Relaxed crystal structures

YBi3O6 (Pmn21), relaxed in r2SCAN:
{"group": "Pmn2_1", "cell": {"a": 7.403, "b": 5.524, "c": 8.211}, "sites": [["Y", "2a", 0, 0.04, 0], ["Bi", "2a", 0, 0.9926, 0.4371], ["Bi", "4b", 0.2454, 0.5094, 0.73], ["O", "2a", 0, 0.3219, 0.2267], ["O", "2a", 0, 0.8088, 0.2144], ["O", "4b", 0.2021, 0.8219, 0.8703], ["O", "4b", 0.2329, 0.7148, 0.4914]]}

Y2Po3O9 (C2), relaxed in r2SCAN:
{"group": "I2", "cell": {"a": 8.749, "b": 5.432, "c": 8.639, "beta": 90.38}, "sites": [["Po", "2a", 0, 0, 0], ["Y", "4c", 0.2079, 0.9597, 0.3837], ["Po", "4c", 0.4035, -0.021, 0.7918], ["O", "4c", 0.0919, 0.258, 0.241], ["O", "4c", 0.6902, 0.7004, 0.0874], ["O", "4c", 0.0975, 0.7475, 0.177], ["O", "4c", 0.8219, 0.2343, 0.0778], ["O", "2b", 0, 0.6675, 0.5]]}

Ce3Y2O9 (C2), no spin, relaxed in r2SCAN:
{"group": "I2", "cell": {"a": 8.519, "b": 5.469, "c": 8.517, "beta": 89.89}, "sites": [["Ce", "2a", 0, 0, 0], ["Y", "4c", 0.213, 0.9662, 0.3857], ["Ce", "4c", 0.3924, 0.0181, 0.7883], ["O", "4c", 0.0932, 0.2492, 0.2347], ["O", "4c", 0.7642, 0.7459, 0.0955], ["O", "4c", 0.0863, 0.7444, 0.1864], ["O", "4c", 0.8118, 0.2477, 0.0894], ["O", "2b", 0, 0.7413, 0.5]]}

YBiWO6 (C2), relaxed in r2SCAN:
{"group": "C2", "cell": {"a": 16.078, "b": 5.633, "c": 5.362, "beta": 92.96}, "sites": [["W", "2a", 0, 0.1421, 0], ["W", "2b", 0, 0.5, 0.5], ["Y", "4c", 0.1726, 0.033, 0.4924], ["Bi", "4c", 0.179, 0.5521, -0.0143], ["O", "4c", 0.0787, 0.9518, 0.1315], ["O", "4c", 0.0594, 0.4129, 0.2139], ["O", "4c", 0.9327, 0.2185, 0.2872], ["O", "4c", 0.9202, 0.7022, 0.3992], ["O", "4c", 0.243, 0.299, 0.2536], ["O", "4c", 0.2503, 0.7891, 0.2537]]}

YPaPoO6 (C2/m), relaxed in r2SCAN:
{"group": "C2/m", "cell": {"a": 12.082, "b": 5.388, "c": 7.6, "beta": 108.38}, "sites": [["Po", "2a", 0, 0, 0], ["Po", "2c", 0, 0, 0.5], ["Y", "4i", 0.3312, 0, 0.1632], ["Pa", "4i", 0.335, 0, 0.6715], ["O", "8j", 0.9988, 0.2526, 0.7471], ["O", "8j", 0.3347, 0.2455, 0.91], ["O", "8j", 0.3311, 0.2521, 0.4216]]}

YPaPoO6 (Cmcm), relaxed in r2SCAN:
{"group": "Cmcm", "cell": {"a": 5.388, "b": 16.191, "c": 5.41}, "sites": [["Po", "4c", 0, 0.259, 0.25], ["Y", "4c", 0, 0.5825, 0.25], ["Pa", "4c", 0, 0.9178, 0.25], ["O", "16h", 0.2499, 0.3351, 0.0091], ["O", "8e", 0.2393, 0, 0]]}

Y2BiPa3O12 (Cmmm), relaxed in r2SCAN:
{"group": "Cmmm", "cell": {"a": 16.17, "b": 5.389, "c": 5.419}, "sites": [["Bi", "2a", 0, 0, 0], ["Y", "4g", 0.3326, 0, 0], ["Pa", "2c", 0.5, 0, 0.5], ["Pa", "4h", 0.1676, 0, 0.5], ["O", "16r", 0.085, 0.2537, 0.2641], ["O", "8m", 0.25, 0.25, 0.2599]]}
